Relaxed structures from a DFT study of interstitial Al in Pt2Al3 (P-3m1)

They can include metastable forms and reference structures, such as a clean host or a free molecule. Learned potentials proposed many of the starting structures, and made any amorphous part.

A periodic cell (81 Al and 54 Pt atoms), relaxed in r2SCAN:
135
Lattice="12.636 0 0 -6.318 10.9431 0 0 0 15.5747" pbc="T T T"
Al 0 0 0
Al 4.212 0 0
Al 8.424 0 0
Al -2.106 3.648 0
Al 2.106 3.648 0
Al 6.318 3.648 0
Al -4.212 7.295 0
Al 0 7.295 0
Al 4.212 7.295 0
Pt 0 2.432 0.865
Pt 4.212 2.432 0.865
Pt 8.424 2.432 0.865
Pt -2.106 6.08 0.865
Pt 2.106 6.08 0.865
Pt 6.318 6.08 0.865
Pt -4.212 9.727 0.865
Pt 0 9.727 0.865
Pt 4.212 9.727 0.865
Al 2.106 1.216 1.832
Al 6.318 1.216 1.832
Al 10.53 1.216 1.832
Al 0 4.864 1.832
Al 4.212 4.864 1.832
Al 8.424 4.864 1.832
Al -2.106 8.511 1.832
Al 2.106 8.511 1.832
Al 6.318 8.511 1.832
Al 0 2.432 3.36
Al 4.212 2.432 3.36
Al 8.424 2.432 3.36
Al -2.106 6.08 3.36
Al 2.106 6.08 3.36
Al 6.318 6.08 3.36
Al -4.212 9.727 3.36
Al 0 9.727 3.36
Al 4.212 9.727 3.36
Pt 2.106 1.216 4.327
Pt 6.318 1.216 4.327
Pt 10.53 1.216 4.327
Pt 0 4.864 4.327
Pt 4.212 4.864 4.327
Pt 8.424 4.864 4.327
Pt -2.106 8.511 4.327
Pt 2.106 8.511 4.327
Pt 6.318 8.511 4.327
Al 0 0 5.192
Al 4.212 0 5.192
Al 8.424 0 5.192
Al -2.106 3.648 5.192
Al 2.106 3.648 5.192
Al 6.318 3.648 5.192
Al -4.212 7.295 5.192
Al 0 7.295 5.192
Al 4.212 7.295 5.192
Pt 0 2.432 6.056
Pt 4.212 2.432 6.056
Pt 8.424 2.432 6.056
Pt -2.106 6.08 6.056
Pt 2.106 6.08 6.056
Pt 6.318 6.08 6.056
Pt -4.212 9.727 6.056
Pt 0 9.727 6.056
Pt 4.212 9.727 6.056
Al 2.106 1.216 7.023
Al 6.318 1.216 7.023
Al 10.53 1.216 7.023
Al 0 4.864 7.023
Al 4.212 4.864 7.023
Al 8.424 4.864 7.023
Al -2.106 8.511 7.023
Al 2.106 8.511 7.023
Al 6.318 8.511 7.023
Al 0 2.432 8.552
Al 4.212 2.432 8.552
Al 8.424 2.432 8.552
Al -2.106 6.08 8.552
Al 2.106 6.08 8.552
Al 6.318 6.08 8.552
Al -4.212 9.727 8.552
Al 0 9.727 8.552
Al 4.212 9.727 8.552
Pt 2.106 1.216 9.518
Pt 6.318 1.216 9.518
Pt 10.53 1.216 9.518
Pt 0 4.864 9.518
Pt 4.212 4.864 9.518
Pt 8.424 4.864 9.518
Pt -2.106 8.511 9.518
Pt 2.106 8.511 9.518
Pt 6.318 8.511 9.518
Al 0 0 10.383
Al 4.212 0 10.383
Al 8.424 0 10.383
Al -2.106 3.648 10.383
Al 2.106 3.648 10.383
Al 6.318 3.648 10.383
Al -4.212 7.295 10.383
Al 0 7.295 10.383
Al 4.212 7.295 10.383
Pt 0 2.432 11.248
Pt 4.212 2.432 11.248
Pt 8.424 2.432 11.248
Pt -2.106 6.08 11.248
Pt 2.106 6.08 11.248
Pt 6.318 6.08 11.248
Pt -4.212 9.727 11.248
Pt 0 9.727 11.248
Pt 4.212 9.727 11.248
Al 2.106 1.216 12.215
Al 6.318 1.216 12.215
Al 10.53 1.216 12.215
Al 0 4.864 12.215
Al 4.212 4.864 12.215
Al 8.424 4.864 12.215
Al -2.106 8.511 12.215
Al 2.106 8.511 12.215
Al 6.318 8.511 12.215
Al 0 2.432 13.743
Al 4.212 2.432 13.743
Al 8.424 2.432 13.743
Al -2.106 6.08 13.743
Al 2.106 6.08 13.743
Al 6.318 6.08 13.743
Al -4.212 9.727 13.743
Al 0 9.727 13.743
Al 4.212 9.727 13.743
Pt 2.106 1.216 14.71
Pt 6.318 1.216 14.71
Pt 10.53 1.216 14.71
Pt 0 4.864 14.71
Pt 4.212 4.864 14.71
Pt 8.424 4.864 14.71
Pt -2.106 8.511 14.71
Pt 2.106 8.511 14.71
Pt 6.318 8.511 14.71

A periodic cell (82 Al and 54 Pt atoms), relaxed in r2SCAN:
136
Lattice="12.636 0 0 -6.318 10.9431 0 0 0 15.5747" pbc="T T T"
Al 4.206 0.008 0.013
Al 8.431 0.008 0.013
Al 2.11 3.64 0.013
Al 10.527 3.64 0.013
Al 0.001 7.296 0.035
Al 4.222 7.298 0.013
Al 8.415 7.298 0.013
Al 0 0.001 0.276
Pt 0.001 2.441 0.876
Pt 4.205 2.429 0.851
Pt 8.432 2.429 0.851
Pt -2.105 6.081 0.862
Pt 2.106 6.081 0.862
Pt 6.319 6.089 0.851
Pt -4.205 9.724 0.876
Pt 0.001 9.728 0.862
Pt 4.205 9.724 0.876
Al 2.132 1.232 1.835
Al 6.319 1.207 1.827
Al 10.505 1.232 1.835
Al 0.001 4.874 1.841
Al 4.204 4.87 1.827
Al 8.433 4.87 1.827
Al -2.098 8.508 1.841
Al 2.099 8.508 1.841
Al 6.319 8.483 1.835
Al 0.001 2.434 3.37
Al 4.215 2.434 3.359
Al 8.422 2.435 3.359
Al -2.106 6.08 3.362
Al 2.107 6.08 3.362
Al 6.319 6.077 3.358
Al -4.21 9.728 3.37
Al 0.001 9.729 3.362
Al 4.211 9.728 3.37
Pt 2.108 1.218 4.326
Pt 6.319 1.217 4.319
Pt 10.529 1.218 4.326
Pt 0.001 4.868 4.331
Pt 4.213 4.864 4.319
Pt 8.424 4.864 4.319
Pt -2.103 8.511 4.331
Pt 2.104 8.511 4.331
Pt 6.319 8.51 4.326
Al 0 0.001 5.19
Al 4.214 0.001 5.19
Al 8.423 0.001 5.19
Al 6.319 3.649 5.195
Al -2.106 3.65 5.19
Al 2.107 3.65 5.19
Al -4.211 7.295 5.19
Al 0.001 7.296 5.184
Al 4.212 7.295 5.19
Pt 4.215 2.434 6.048
Pt 8.422 2.434 6.048
Pt 6.319 6.078 6.048
Pt 0.001 2.435 6.054
Pt -2.105 6.081 6.06
Pt 2.106 6.081 6.06
Pt -4.21 9.727 6.054
Pt 0 9.728 6.06
Pt 4.211 9.727 6.054
Al 2.108 1.218 7.009
Al 6.319 1.216 7.017
Al 10.529 1.218 7.009
Al 0.001 4.868 7.021
Al 4.212 4.865 7.017
Al 8.425 4.865 7.017
Al -2.103 8.511 7.021
Al 2.104 8.511 7.021
Al 6.319 8.511 7.01
Al 4.221 2.437 8.538
Al 8.417 2.437 8.538
Al 0.001 2.462 8.544
Al 6.319 6.072 8.538
Al -4.186 9.713 8.544
Al 4.187 9.714 8.544
Al -2.114 6.076 8.552
Al 2.115 6.076 8.552
Al 0.001 9.738 8.552
Pt 2.114 1.221 9.503
Pt 6.319 1.218 9.518
Pt 10.524 1.221 9.503
Pt 0 4.856 9.528
Pt 4.213 4.864 9.518
Pt 8.424 4.864 9.518
Pt -2.113 8.517 9.528
Pt 2.114 8.517 9.528
Pt 6.319 8.504 9.503
Al 0 0.001 10.103
Al 6.319 3.649 10.344
Al -2.096 3.647 10.366
Al 2.097 3.647 10.366
Al -4.208 7.306 10.367
Al 0.001 7.296 10.393
Al 4.209 7.306 10.366
Al -2.112 10.937 10.366
Al 2.113 10.937 10.366
Pt 4.233 2.445 11.236
Pt 8.404 2.445 11.236
Pt -2.107 6.08 11.242
Pt 2.108 6.08 11.242
Pt 6.319 6.057 11.236
Pt 0.001 9.73 11.242
Pt 0.001 2.341 11.299
Pt -4.291 9.774 11.299
Pt 4.292 9.775 11.299
Al 6.319 1.215 12.212
Al 2.238 1.293 12.177
Al 10.399 1.293 12.178
Al 0.001 4.884 12.199
Al 4.21 4.866 12.212
Al 8.427 4.866 12.212
Al 6.319 8.361 12.178
Al -2.088 8.502 12.199
Al 2.09 8.503 12.199
Al 0.001 0.001 12.977
Al -2.108 6.079 13.742
Al 2.109 6.079 13.742
Al 0.001 9.731 13.742
Al 4.23 2.443 13.755
Al 8.408 2.443 13.755
Al 0.001 2.584 13.777
Al 6.319 6.061 13.755
Al -4.08 9.652 13.777
Al 4.081 9.652 13.777
Pt 2.027 1.171 14.655
Pt 6.319 1.215 14.712
Pt 10.61 1.171 14.655
Pt 0 4.888 14.718
Pt 4.211 4.866 14.712
Pt 8.426 4.866 14.712
Pt -2.085 8.501 14.719
Pt 2.086 8.501 14.718
Pt 6.319 8.604 14.655
Al 6.319 3.649 15.561
